Relaxed structures from a DFT study of an N vacancy near the interface of Si3N4 on the polar faces of Al0.25Ga0.75N

They can include metastable forms and reference structures, such as a clean host or a free molecule. Learned potentials proposed many of the starting structures, and made any amorphous part.

A periodic cell (Al20Ga55H21N145Si50, charge +1), relaxed in r2SCAN:
291
Lattice="11.4786 0 0 -0.4415 11.4701 0 -0.3003 -0.2072 23.7841" pbc="T T T"
H 7.335 10.258 0.019
N 10.213 1.178 0.485
N 0.074 6.607 0.596
N 9.179 4.387 0.687
N 7.006 1.96 0.762
N 3.844 2.69 0.831
N 0.765 3.499 0.848
N 6.114 5.009 0.752
N 10.58 9.658 0.838
N 4.321 11.053 0.758
N 1.649 0.392 0.94
N 3.116 5.784 0.919
N 5.261 8.023 0.907
N 2.14 8.876 0.852
N 8.314 7.345 0.962
N 7.487 10.398 1.006
Ga 8.75 2.47 1.261
Al 9.264 10.95 1.333
Ga 6.551 0.256 1.412
Ga 3.373 0.87 1.437
Al 0.423 1.653 1.368
Ga 5.701 3.165 1.391
Ga 10.964 4.838 1.425
Al 4.777 6.248 1.445
Ga 1.828 7.031 1.413
Ga 10.155 7.839 1.372
Al 0.861 10.17 1.434
Ga 2.6 4.079 1.462
Ga 7.843 5.543 1.475
Ga 3.919 9.314 1.498
Ga 6.992 8.618 1.568
N 9.239 10.921 3.24
N 0.371 1.737 3.276
N 8.8 2.498 3.255
N 5.674 3.305 3.346
N 10.974 4.827 3.325
N 10.114 7.827 3.312
N 0.874 10.06 3.334
N 6.538 0.191 3.359
N 3.503 0.937 3.379
N 2.588 4.043 3.404
N 7.834 5.527 3.385
N 4.833 6.311 3.366
N 1.753 7.095 3.388
N 3.909 9.306 3.419
N 6.956 8.599 3.465
Ga 1.699 0.43 3.932
Ga 7.004 1.997 3.935
Al 3.057 5.81 3.944
Ga 10.56 9.638 3.947
Ga 10.11 1.227 3.951
Ga 3.915 2.737 3.988
Ga 0.82 3.499 3.976
Ga 9.211 4.267 3.968
Al 6.093 5.039 3.981
Ga -0.019 6.591 4.007
Ga 8.339 7.327 3.994
Al 5.223 8.061 4.021
Al 2.151 8.843 4.008
Ga 7.463 10.423 3.978
Ga 4.357 11.13 4.036
N 1.702 0.45 5.897
N 10.104 1.218 5.897
N 6.992 1.948 5.901
N 3.902 2.74 5.927
N 0.784 3.532 5.924
N 9.259 4.289 5.909
N 6.11 5.032 5.861
N 3.007 5.831 5.859
N -0.021 6.547 5.95
N 8.341 7.35 5.922
N 5.195 8.117 5.896
N 2.172 8.842 5.903
N 10.544 9.642 5.89
N 7.427 10.448 5.924
N 4.376 11.119 5.984
Al 6.551 0.205 6.536
Ga 8.766 2.487 6.517
Ga 5.673 3.249 6.539
Ga 2.578 4.039 6.532
Al 10.991 4.79 6.529
Ga 7.877 5.546 6.503
Ga 4.781 6.309 6.528
Al 1.731 7.085 6.501
Ga 10.121 7.864 6.539
Ga 6.98 8.635 6.509
Al 3.9 9.356 6.53
Ga 9.216 10.907 6.548
Ga 3.461 0.955 6.568
Ga 0.393 1.727 6.564
Ga 0.841 10.136 6.558
N 6.536 0.214 8.437
N 10.998 4.783 8.42
N 7.827 5.548 8.435
N 1.734 7.091 8.387
N 3.924 9.325 8.416
N 3.424 1 8.528
N 0.422 1.693 8.531
N 8.76 2.496 8.455
N 5.631 3.282 8.494
N 2.615 4.001 8.489
N 4.83 6.312 8.482
N 10.111 7.905 8.476
N 6.945 8.622 8.45
N 0.852 10.186 8.527
N 9.213 10.909 8.495
Ga 9.203 4.308 9.025
Ga -0.032 6.597 9.024
Ga 8.316 7.357 9.01
Al 5.221 8.087 9.034
Ga 10.092 1.23 9.107
Ga 6.98 1.999 9.09
Al 3.9 2.753 9.112
Ga 0.847 3.509 9.135
Al 6.107 5.03 9.056
Ga 3.026 5.808 9.098
Ga 2.158 8.853 9.12
Ga 7.427 10.406 9.082
Ga 4.306 11.13 9.065
Al 1.721 0.448 9.175
Ga 10.563 9.69 9.188
N 9.195 4.316 10.946
N 6.125 5.008 10.95
N -0.01 6.641 10.943
N 8.341 7.386 10.917
N 5.204 8.088 10.921
N 10.069 1.294 11.049
N 3.9 2.768 11.013
N 2.968 5.838 11.045
N 7.42 10.419 11.043
N 4.251 11.05 11.003
N 1.685 0.451 11.102
N 7.034 1.994 11.058
N 0.819 3.489 11.133
N 2.179 8.805 11.09
N 10.558 9.757 11.205
Ga 10.972 4.865 11.51
Ga 6.451 0.185 11.566
Al 8.786 2.578 11.562
Ga 5.666 3.241 11.637
Ga 7.861 5.624 11.569
Ga 4.782 6.276 11.568
Ga 10.103 7.9 11.578
Ga 6.977 8.602 11.551
Al 3.926 9.272 11.613
Ga 3.471 0.971 11.718
Al 0.349 1.703 11.657
Al 1.673 7.067 11.676
Ga 9.126 11.026 11.742
Ga 2.597 4.058 11.793
Ga 0.941 10.114 11.873
H 0.227 1.505 13.237
H 3.697 1.153 13.301
N 6.048 0.073 13.39
N 8.956 2.941 13.363
N 10.802 5.199 13.435
N 6.975 8.284 13.436
N 8.081 5.773 13.486
N 4.997 6.12 13.474
N 10.001 7.816 13.466
N 1.401 7.139 13.55
N 4.061 8.696 13.575
N 5.54 3.18 13.746
N 2.916 4.301 13.676
N 8.994 0.008 13.787
N 1.579 9.814 13.839
H -0.014 4.528 13.855
Si 9.158 4.561 13.895
H 6.509 3.436 13.972
Si 8.402 7.424 13.967
Si 5.495 7.625 14.05
H 4.252 9.634 13.966
Si -0.215 6.838 14.092
Si 4.512 4.681 14.232
H 0.452 2.637 14.285
Si 2.387 8.325 14.322
H 9.269 10.962 14.343
Si 5.566 1.392 14.436
Si 6.911 11.248 14.433
Si 8.825 1.731 14.549
N 0.538 3.372 15.004
N 7.236 1.431 15.116
Si 2.14 3.922 15.139
Si 0.901 10.576 15.137
N 1.512 0.781 15.393
N 9.212 4.304 15.56
N 10.67 10.613 15.56
N 3.316 2.761 15.737
N 8.475 7.933 15.652
N 6.505 10.234 15.702
N 4.626 0.498 15.771
N 10.075 1.804 15.767
N -0.416 6.79 15.844
N 5.727 7.679 15.771
Si 10.6 3.421 16
N 4.621 4.867 15.973
N 2.812 7.991 16.026
Si -0.113 0.782 16.136
H 9.132 5.141 16.117
Si 2.993 1.192 16.16
Si 7.061 8.7 16.202
N 1.879 5.258 16.296
Si 9.78 7.608 16.703
Si 4.386 7.93 16.735
Si 5.233 10.89 16.747
H 7.056 5.392 16.803
N 1.29 9.983 16.787
H 6.356 2.14 16.936
Si 4.455 3.38 16.874
Si 0.396 5.726 17.004
Si 3.374 5.427 17.103
Si -0.359 10.181 17.18
N 4.241 9.57 17.384
N 10.998 4.17 17.464
Si 2.496 9.092 17.489
N 5.63 2.418 17.602
N 2.568 1.37 17.811
N 9.271 6.42 17.825
N 10.285 8.894 17.809
N -0.13 0.311 17.87
N 7.23 9.028 17.876
N 6.849 0.214 17.988
N 4.078 6.702 17.99
N 3.413 4.04 18.113
Si 7.748 5.71 18.053
H 2.039 0.614 18.22
H 8.716 1.987 18.467
N 0.397 6.686 18.461
Si 7.444 10.536 18.687
Si 2.585 2.753 18.821
Si 9.911 3.814 18.831
Si 5.889 1.292 18.987
N 9.577 2.141 18.991
N 8.208 4.345 18.996
N 6.79 6.692 19.045
Si 10.318 6.429 19.182
N 2.048 8.688 19.209
Si 10.411 0.689 19.3
Si 6.574 8.329 19.292
Si 5.112 6.423 19.406
N 9.028 10.71 19.378
Si 10.048 9.274 19.48
N 4.954 -0.057 19.77
N 1.154 2.988 19.81
Si 1.468 7.038 19.809
N 3.693 2.309 20.044
N 5.442 4.816 20.02
N 10.616 4.909 19.954
N 9.595 7.722 20.116
N 5.039 8.078 20.063
N 6.746 9.856 20.113
N 6.35 2.431 20.247
Si 7.085 3.996 20.229
N 2.101 0.24 20.364
Si 0.812 4.614 20.419
Si 1.704 9.963 20.43
N -0.075 9.772 20.485
Si 3.731 0.708 20.635
Si 4.851 3.327 20.63
Si 4.798 9.758 20.619
Si 1.116 1.551 20.926
N 10.988 0.897 21.034
H -0.419 10.601 20.991
N 0.621 7.311 21.436
H 0.197 8.244 21.421
N 3.15 9.846 21.507
Si 8.936 7.497 21.638
Si 7.235 10.17 21.741
N 8.364 0.306 22.041
N 7.386 4.337 21.97
N 0.694 4.79 22.166
N 8.15 8.785 22.243
N 5.541 10.171 22.214
N 4.054 0.914 22.313
N 4.521 3.631 22.285
N 9.571 6.06 22.337
H 7.578 0.836 22.442
Si 9.816 1.239 22.399
N 1.67 2.276 22.395
N 10.108 3.012 22.394
H 5.494 6.12 22.369
Si -0.124 6.218 22.598
Si 8.96 4.364 22.708
Si 5.785 4.731 22.786
Si 4.045 10.808 22.793
Si 3.424 2.388 22.896
Si 0.37 3.31 22.915
H 1.917 8.65 23.615
H 10.276 9.46 23.599
H 7.902 7.253 23.742
H 4.993 7.879 23.671

A periodic cell (Al20Ga55H21N145Si50, charge +2, net moment 1 μB), relaxed in r2SCAN:
291
Lattice="11.4786 0 0 -0.4415 11.4701 0 -0.3003 -0.2072 23.7841" pbc="T T T"
N 10.238 1.231 0.429
N 0.094 6.621 0.538
N 9.225 4.379 0.595
N 7.019 1.968 0.748
N 3.874 2.704 0.841
N 6.136 5.018 0.753
N 2.159 8.887 0.834
N 10.596 9.681 0.8
N 4.33 11.074 0.756
N 1.667 0.407 0.936
N 0.799 3.515 0.916
N 3.136 5.791 0.905
N 8.345 7.362 0.903
N 5.278 8.038 0.896
N 7.501 10.412 0.978
Ga 8.758 2.49 1.229
Ga 10.177 7.861 1.326
Al 9.277 10.961 1.294
Ga 6.564 0.265 1.405
Ga 3.391 0.881 1.441
Al 0.442 1.655 1.38
Ga 5.73 3.178 1.395
Ga 10.977 4.886 1.398
Ga 7.879 5.559 1.423
Al 4.797 6.266 1.438
Ga 1.841 7.042 1.385
Al 0.875 10.177 1.409
Ga 2.663 4.098 1.503
Ga 7.021 8.622 1.535
Ga 3.936 9.327 1.487
N 8.819 2.511 3.228
N 9.256 10.936 3.208
N 0.385 1.743 3.277
N 5.693 3.312 3.347
N 10.986 4.842 3.302
N 7.859 5.535 3.341
N 10.134 7.838 3.279
N 0.89 10.068 3.316
N 6.555 0.2 3.351
N 3.518 0.947 3.382
N 2.612 4.053 3.425
N 4.849 6.32 3.359
N 1.77 7.1 3.369
N 6.978 8.604 3.439
N 3.926 9.314 3.41
Ga 1.714 0.433 3.927
Ga 10.12 1.234 3.938
Ga 7.025 2.003 3.925
Ga 9.227 4.278 3.949
Al 3.075 5.826 3.946
Ga 10.574 9.647 3.921
Ga 3.938 2.741 3.996
Ga 0.83 3.512 3.965
Al 6.117 5.05 3.962
Ga -0.004 6.606 3.989
Ga 8.362 7.334 3.965
Al 5.244 8.072 4.006
Al 2.166 8.85 3.993
Ga 7.482 10.428 3.956
Ga 4.373 11.135 4.028
N 6.13 5.038 5.85
N 1.715 0.454 5.893
N 10.115 1.223 5.887
N 7.01 1.952 5.893
N 3.919 2.744 5.934
N 0.796 3.54 5.918
N 9.273 4.294 5.895
N 3.022 5.839 5.861
N -0.008 6.553 5.937
N 8.358 7.352 5.901
N 5.213 8.122 5.886
N 2.185 8.845 5.895
N 10.556 9.647 5.872
N 7.443 10.45 5.908
N 4.391 11.122 5.98
Al 6.568 0.207 6.523
Ga 8.781 2.493 6.508
Ga 5.694 3.255 6.53
Ga 2.591 4.044 6.523
Al 11.002 4.798 6.517
Ga 7.894 5.553 6.492
Ga 4.8 6.315 6.517
Al 1.742 7.091 6.494
Ga 10.133 7.869 6.522
Ga 6.998 8.637 6.494
Al 3.915 9.358 6.519
Ga 0.851 10.138 6.545
Ga 9.23 10.91 6.534
Ga 3.475 0.956 6.56
Ga 0.404 1.731 6.551
N 6.55 0.212 8.429
N 11.005 4.788 8.416
N 7.84 5.552 8.431
N 1.742 7.089 8.387
N 6.959 8.62 8.442
N 3.937 9.322 8.412
N 3.436 0.997 8.526
N 0.431 1.696 8.526
N 8.77 2.498 8.452
N 5.646 3.282 8.493
N 2.625 4.001 8.491
N 4.841 6.31 8.481
N 10.121 7.906 8.466
N 0.86 10.186 8.521
N 9.226 10.909 8.487
Ga 9.211 4.309 9.018
Al 6.121 5.03 9.047
Ga -0.027 6.601 9.021
Ga 8.331 7.36 9.006
Al 5.237 8.085 9.025
Ga 10.1 1.23 9.099
Ga 6.993 1.992 9.083
Al 3.914 2.75 9.093
Ga 0.849 3.511 9.119
Ga 3.036 5.81 9.085
Ga 2.167 8.854 9.107
Ga 7.44 10.403 9.07
Ga 4.323 11.129 9.053
Al 1.731 0.449 9.162
Ga 10.571 9.687 9.178
N 9.2 4.314 10.946
N -0.009 6.642 10.948
N 8.357 7.387 10.921
N 5.219 8.078 10.921
N 10.075 1.294 11.047
N 3.914 2.759 11.01
N 6.134 5.004 10.952
N 7.433 10.41 11.036
N 4.265 11.044 10.997
N 1.695 0.454 11.097
N 7.04 1.978 11.064
N 0.824 3.494 11.134
N 2.976 5.831 11.058
N 2.184 8.8 11.083
N 10.563 9.751 11.205
Ga 10.969 4.87 11.513
Ga 6.466 0.162 11.576
Al 0.354 1.703 11.647
Al 8.79 2.576 11.559
Ga 5.684 3.234 11.62
Ga 7.872 5.629 11.562
Ga 4.796 6.27 11.56
Ga 10.11 7.9 11.604
Ga 6.993 8.598 11.553
Al 3.934 9.264 11.594
Ga 3.485 0.954 11.701
Ga 2.611 4.039 11.727
Al 1.672 7.068 11.67
Ga 9.134 11.022 11.733
Ga 0.942 10.115 11.852
H 0.23 1.527 13.23
H 3.753 1.149 13.29
N 6.065 -0.006 13.408
N 8.922 2.947 13.367
N 10.774 5.207 13.446
N 8.056 5.788 13.486
N 4.983 6.111 13.487
N 10.006 7.814 13.509
N 6.981 8.291 13.45
N 1.41 7.121 13.56
N 4.056 8.696 13.552
N 2.972 4.263 13.7
N 9.002 -0.006 13.783
N 5.558 3.155 13.767
H -0.05 4.522 13.85
N 1.554 9.819 13.814
Si 9.121 4.569 13.902
H 4.259 9.637 13.931
H 6.541 3.381 13.967
Si 8.401 7.425 14.008
Si 5.49 7.641 14.045
Si -0.211 6.828 14.135
H 0.434 2.649 14.266
Si 4.603 4.662 14.281
Si 2.383 8.349 14.308
H 9.296 10.968 14.335
Si 5.581 1.335 14.425
Si 8.807 1.713 14.534
Si 6.937 11.184 14.46
N 0.509 3.397 14.976
N 7.231 1.386 15.117
Si 0.889 10.606 15.108
Si 2.091 3.946 15.165
N 1.497 0.818 15.359
N 9.156 4.323 15.571
N 10.665 10.632 15.552
N 10.062 1.822 15.734
N 3.266 2.8 15.743
N 8.479 7.877 15.72
N 4.617 0.51 15.765
N 5.699 7.675 15.756
N 6.569 10.2 15.777
N -0.377 6.777 15.909
Si 10.559 3.439 15.972
N 4.656 4.855 16.014
N 2.797 8.061 15.995
Si -0.134 0.804 16.118
Si 2.973 1.197 16.151
H 9.03 5.14 16.152
N 1.889 5.278 16.248
Si 7.048 8.623 16.285
Si 4.368 7.978 16.716
Si 9.821 7.601 16.762
N 1.312 10.078 16.76
Si 5.261 10.904 16.765
H 6.322 2.153 16.901
Si 4.423 3.389 16.926
Si 3.372 5.461 17.082
Si 0.441 5.687 17.057
Si -0.343 10.216 17.173
N 4.244 9.611 17.364
N 10.968 4.142 17.452
Si 2.508 9.178 17.46
N 5.585 2.384 17.577
H 6.794 6.302 17.609
N 2.516 1.44 17.803
N 10.4 8.885 17.826
N -0.157 0.352 17.854
N 4.024 6.771 17.93
N 6.863 0.181 18.007
N 9.426 6.438 17.953
N 7.143 8.839 17.988
N 3.318 4.067 18.11
H 1.969 0.673 18.177
Si 7.882 6.07 18.565
N 0.696 6.439 18.632
Si 9.696 3.844 18.676
Si 7.418 10.431 18.699
Si 2.432 2.8 18.861
N 8.025 4.396 18.901
Si 5.905 1.318 18.974
N 9.495 2.163 19.027
N 2.084 8.809 19.155
Si 10.366 0.684 19.279
H 8.524 2.043 19.305
Si 10.563 6.441 19.282
N 9.031 10.655 19.349
Si 6.578 8.222 19.547
Si 10.174 9.269 19.521
Si 4.239 6.543 19.674
N 4.955 0.04 19.769
N 0.925 2.822 19.843
Si 1.823 7.144 19.841
N 10.375 4.851 19.91
N 5.278 5.026 20.015
N 3.536 2.433 20.108
N 7.519 6.897 20.068
N 4.965 8.083 20.059
N 6.676 9.862 20.14
N 6.223 2.578 20.177
Si 6.935 4.156 20.194
N 9.962 7.74 20.2
N 2.155 0.264 20.361
Si 1.76 10.011 20.423
N 0.023 9.816 20.509
Si 3.747 0.817 20.637
Si 4.727 3.482 20.592
Si 4.821 9.828 20.623
Si -0.046 3.921 20.757
Si 1.114 1.45 20.985
N 10.982 0.804 21.056
H -0.356 10.594 21.062
Si 8.715 7.409 21.317
H 0.385 8.164 21.338
N 0.845 7.248 21.414
N 3.184 9.863 21.504
Si 7.277 10.149 21.747
N 7.356 4.376 21.935
N 8.362 0.337 21.999
N 0.65 4.749 22.113
N 8.219 8.794 22.133
N 10.268 3.055 22.181
N 9.567 6.091 22.242
N 5.561 10.201 22.229
N 4.101 0.951 22.31
N 4.494 3.695 22.284
H 7.581 0.852 22.426
Si 9.842 1.198 22.364
N 1.7 2.245 22.43
H 5.496 6.167 22.404
Si -0.116 6.241 22.516
Si 8.949 4.484 22.631
Si 5.776 4.768 22.789
Si 4.07 10.834 22.791
Si 3.469 2.412 22.906
Si 0.509 3.318 23.026
H 1.937 8.655 23.597
H 10.257 9.448 23.559
H 7.984 7.309 23.678
H 5.004 7.889 23.66
H 7.007 10.069 23.781

A periodic cell (Al20Ga55H21N145Si50, charge +2, net moment 1 μB), relaxed in r2SCAN:
291
Lattice="11.4786 0 0 -0.4415 11.4701 0 -0.3003 -0.2072 23.7841" pbc="T T T"
H 7.338 10.246 0.021
N 10.213 1.179 0.484
N 0.074 6.608 0.598
N 9.179 4.388 0.689
N 7.005 1.96 0.761
N 3.844 2.691 0.833
N 0.765 3.499 0.848
N 6.113 5.009 0.755
N 10.58 9.658 0.839
N 4.319 11.056 0.758
N 1.649 0.392 0.938
N 3.116 5.784 0.921
N 5.261 8.023 0.91
N 2.14 8.876 0.854
N 8.313 7.344 0.964
N 7.486 10.397 1.007
Ga 8.748 2.471 1.263
Al 9.264 10.949 1.334
Ga 6.552 0.255 1.413
Ga 3.371 0.87 1.44
Al 0.423 1.652 1.369
Ga 5.701 3.164 1.395
Ga 10.964 4.837 1.429
Al 4.775 6.249 1.449
Ga 1.828 7.031 1.416
Ga 10.154 7.84 1.375
Al 0.86 10.169 1.434
Ga 2.6 4.08 1.466
Ga 7.842 5.543 1.478
Ga 3.918 9.314 1.5
Ga 6.991 8.617 1.572
N 9.239 10.919 3.242
N 0.371 1.735 3.277
N 8.799 2.496 3.257
N 5.673 3.303 3.35
N 10.973 4.824 3.329
N 10.113 7.825 3.314
N 0.873 10.058 3.335
N 6.538 0.189 3.36
N 3.502 0.935 3.382
N 2.588 4.041 3.408
N 7.833 5.525 3.389
N 4.832 6.308 3.37
N 1.753 7.092 3.391
N 3.909 9.304 3.421
N 6.955 8.596 3.47
Ga 1.698 0.428 3.931
Ga 10.109 1.224 3.95
Ga 7.003 1.994 3.935
Al 3.056 5.808 3.945
Ga 10.559 9.636 3.946
Ga 3.914 2.734 3.989
Ga 0.819 3.497 3.976
Ga 9.21 4.264 3.968
Al 6.092 5.036 3.982
Ga -0.02 6.589 4.007
Ga 8.338 7.324 3.994
Al 5.221 8.059 4.022
Al 2.151 8.841 4.008
Ga 7.463 10.421 3.978
Ga 4.356 11.127 4.035
N 1.701 0.445 5.898
N 10.103 1.213 5.898
N 6.992 1.943 5.904
N 3.901 2.735 5.932
N 0.783 3.528 5.928
N 9.258 4.284 5.912
N 6.109 5.027 5.866
N 3.006 5.825 5.864
N 8.34 7.345 5.925
N 5.194 8.112 5.9
N 2.171 8.836 5.906
N 10.543 9.637 5.891
N 7.426 10.443 5.926
N -0.022 6.543 5.953
N 4.375 11.114 5.986
Al 6.55 0.2 6.533
Ga 8.766 2.482 6.514
Ga 5.673 3.244 6.536
Ga 2.577 4.033 6.529
Al 10.99 4.785 6.526
Ga 7.876 5.541 6.5
Ga 4.78 6.304 6.526
Al 1.73 7.08 6.5
Ga 10.12 7.859 6.535
Ga 6.979 8.63 6.506
Al 3.898 9.351 6.527
Ga 9.216 10.902 6.543
Ga 3.46 0.949 6.564
Ga 0.392 1.721 6.559
Ga 0.84 10.13 6.553
N 6.535 0.207 8.438
N 10.996 4.777 8.422
N 7.825 5.542 8.437
N 1.734 7.082 8.392
N 3.922 9.317 8.418
N 3.422 0.991 8.531
N 0.421 1.686 8.532
N 8.76 2.49 8.456
N 5.63 3.275 8.499
N 2.614 3.993 8.495
N 4.827 6.304 8.488
N 10.11 7.898 8.476
N 6.943 8.615 8.451
N 0.851 10.178 8.527
N 9.213 10.903 8.494
Ga 9.2 4.301 9.018
Al 6.107 5.024 9.05
Ga -0.034 6.591 9.018
Ga 8.315 7.351 9.004
Al 5.22 8.081 9.029
Ga 10.091 1.223 9.102
Ga 6.983 1.99 9.08
Al 3.901 2.741 9.1
Ga 0.841 3.5 9.122
Ga 3.025 5.8 9.09
Ga 2.156 8.846 9.113
Ga 7.427 10.399 9.073
Ga 4.306 11.122 9.058
Al 1.719 0.44 9.17
Ga 10.562 9.682 9.177
N 9.193 4.309 10.944
N -0.011 6.633 10.944
N 8.339 7.379 10.915
N 5.201 8.078 10.922
N 10.07 1.287 11.049
N 3.903 2.753 11.017
N 6.124 5.002 10.954
N 7.421 10.411 11.04
N 4.251 11.04 11.002
N 1.682 0.441 11.102
N 7.035 1.985 11.056
N 0.818 3.483 11.135
N 2.97 5.822 11.061
N 2.176 8.792 11.091
N 10.556 9.748 11.2
Ga 10.965 4.86 11.502
Ga 6.977 8.597 11.541
Ga 6.454 0.174 11.554
Al 8.787 2.571 11.557
Ga 5.673 3.232 11.611
Ga 7.866 5.619 11.562
Ga 4.788 6.271 11.559
Ga 10.099 7.894 11.57
Al 3.922 9.263 11.604
Ga 3.468 0.948 11.715
Al 0.347 1.695 11.655
Ga 2.6 4.033 11.735
Al 1.669 7.059 11.67
Ga 9.128 11.016 11.729
Ga 0.933 10.103 11.858
H 0.236 1.533 13.242
H 3.682 1.142 13.294
N 6.065 0.071 13.384
N 8.947 2.937 13.361
N 10.785 5.196 13.431
N 6.969 8.279 13.432
N 8.064 5.771 13.487
N 4.978 6.119 13.483
N 9.999 7.808 13.462
N 1.414 7.095 13.561
N 4.054 8.689 13.576
N 2.954 4.28 13.714
N 9.008 0 13.784
N 5.554 3.174 13.768
H -0.036 4.521 13.846
N 1.56 9.779 13.839
Si 9.143 4.557 13.894
H 6.536 3.418 13.955
Si 8.397 7.422 13.968
H 4.241 9.629 13.964
Si -0.226 6.827 14.094
Si 5.491 7.638 14.054
H 0.463 2.659 14.286
Si 4.59 4.677 14.272
Si 2.388 8.31 14.331
H 9.285 10.955 14.337
Si 5.61 1.382 14.433
Si 6.929 11.233 14.426
Si 8.84 1.721 14.541
N 0.529 3.397 15.005
N 7.256 1.419 15.119
Si 0.897 10.564 15.133
Si 2.097 3.974 15.201
N 1.521 0.777 15.373
N 9.197 4.306 15.561
N 10.671 10.618 15.559
N 3.281 2.81 15.732
N 8.473 7.936 15.65
N 6.502 10.233 15.699
N 4.634 0.534 15.754
N 10.086 1.81 15.76
N -0.42 6.794 15.845
N 5.726 7.681 15.772
Si 10.585 3.431 16.008
N 4.648 4.874 15.995
N 2.815 7.984 16.033
Si -0.109 0.783 16.133
Si 2.999 1.198 16.124
H 9.108 5.144 16.116
Si 7.061 8.702 16.208
N 1.882 5.295 16.317
Si 9.776 7.616 16.707
Si 4.391 7.947 16.741
Si 5.24 10.906 16.746
H 7.052 5.414 16.823
N 1.29 9.984 16.781
H 6.365 2.148 16.942
Si 4.473 3.397 16.893
Si 0.38 5.746 17.021
Si 3.386 5.452 17.121
Si -0.358 10.185 17.182
N 4.234 9.591 17.368
N 11 4.181 17.463
Si 2.493 9.099 17.496
N 5.628 2.416 17.6
N 2.571 1.401 17.776
N 9.274 6.426 17.83
N 10.282 8.901 17.808
N -0.114 0.321 17.867
N 7.223 9.032 17.878
N 6.846 0.221 17.983
N 4.098 6.718 17.998
H 1.966 0.669 18.13
N 3.409 4.045 18.1
Si 7.751 5.721 18.071
H 8.712 1.996 18.479
N 0.394 6.702 18.469
Si 7.444 10.543 18.686
Si 2.586 2.758 18.826
Si 9.913 3.823 18.837
Si 5.886 1.29 18.998
N 9.586 2.149 18.98
N 8.211 4.349 18.999
N 6.805 6.701 19.077
Si 10.316 6.441 19.194
N 2.051 8.696 19.207
Si 10.416 0.698 19.3
Si 6.58 8.34 19.307
Si 5.125 6.432 19.425
N 9.031 10.721 19.364
Si 10.046 9.283 19.483
N 4.954 -0.056 19.767
N 1.16 2.997 19.806
Si 1.467 7.048 19.82
N 3.712 2.307 20.021
N 5.442 4.814 20.009
N 10.62 4.916 19.955
N 9.593 7.733 20.121
N 5.04 8.089 20.068
N 6.751 9.869 20.115
N 6.358 2.433 20.245
Si 7.09 3.998 20.236
N 2.102 0.254 20.343
Si 0.814 4.621 20.424
Si 1.703 9.975 20.425
N -0.074 9.782 20.479
Si 3.731 0.709 20.633
Si 4.857 3.327 20.634
Si 4.795 9.766 20.625
Si 1.116 1.556 20.926
N 10.989 0.903 21.03
H -0.418 10.609 20.989
N 0.62 7.317 21.438
H 0.198 8.252 21.426
N 3.146 9.861 21.502
Si 8.934 7.504 21.645
Si 7.233 10.181 21.747
N 8.363 0.316 22.039
N 7.386 4.341 21.972
N 0.696 4.795 22.166
N 8.146 8.794 22.244
N 5.537 10.18 22.213
N 4.052 0.921 22.308
N 4.519 3.634 22.283
N 9.571 6.065 22.336
H 7.579 0.846 22.446
Si 9.815 1.244 22.405
N 1.672 2.282 22.391
N 10.109 3.018 22.392
H 5.493 6.12 22.367
Si -0.124 6.222 22.604
Si 8.96 4.368 22.713
Si 5.784 4.734 22.792
Si 4.043 10.817 22.797
Si 3.423 2.392 22.901
Si 0.371 3.314 22.918
H 1.916 8.648 23.617
H 10.275 9.459 23.601
H 7.898 7.251 23.745
H 4.993 7.877 23.674
